Relaxed crystal structures

SiO2 (C2/m), relaxed in r2SCAN+rVV10:
{"group": "C2/m", "cell": {"a": 14.06, "b": 5.228, "c": 8.913, "beta": 105.57}, "sites": [["Si", "4i", 0.0594, 0, 0.1815], ["Si", "4i", 0.4821, 0, 0.3154], ["Si", "4i", 0.2604, 0, 0.1076], ["O", "4i", 0.3654, 0, 0.2345], ["O", "4i", 0.1763, 0, 0.1994], ["O", "8j", 0.0319, 0.2501, 0.2646], ["O", "2a", 0, 0, 0], ["O", "2d", 0, 0.5, 0.5], ["O", "4e", 0.25, 0.25, 0]]}

K2Si4O9 (P-3), relaxed in r2SCAN+rVV10:
{"group": "P-3", "cell": {"a": 4.895, "c": 11.424}, "sites": [["K", "2d", "2/3", "1/3", 0.8924], ["Si", "2c", 0, 0, 0.64], ["Si", "2d", "1/3", "2/3", 0.7426], ["O", "1b", 0, 0, 0.5], ["O", "6g", 0.2805, 0.3331, 0.6889], ["O", "2d", "1/3", "2/3", 0.8805]]}

SrSi2O5 (Pmn21), relaxed in r2SCAN+rVV10:
{"group": "Pmn2_1", "cell": {"a": 7.493, "b": 6.488, "c": 4.492}, "sites": [["Sr", "2a", 0, 0.5911, 0.02], ["Si", "4b", 0.2041, 0.1416, 0.9423], ["O", "4b", 0.3123, 0.0674, 0.6448], ["O", "4b", 0.2929, 0.3398, 0.079], ["O", "2a", 0, 0.1957, 0.8355]]}

Rb2Si5O11 (C2), relaxed in r2SCAN+rVV10:
{"group": "I2", "cell": {"a": 6.756, "b": 6.165, "c": 14.425, "beta": 88.33}, "sites": [["Rb", "4c", 0.5021, 0.67, 0.2369], ["Si", "2a", 0, 0.0416, 0], ["Si", "4c", 0.2649, 0.4287, -0.004], ["Si", "4c", 0.0004, 0.6683, 0.1356], ["O", "4c", 0.1851, 0.1922, 0.9663], ["O", "4c", 0.0672, 0.9016, 0.088], ["O", "4c", 0.1706, 0.4925, 0.0972], ["O", "4c", 0.7949, 0.6035, 0.0819], ["O", "2b", 0.5, 0.4259, 0], ["O", "4c", -0.0237, 0.6748, 0.2428]]}
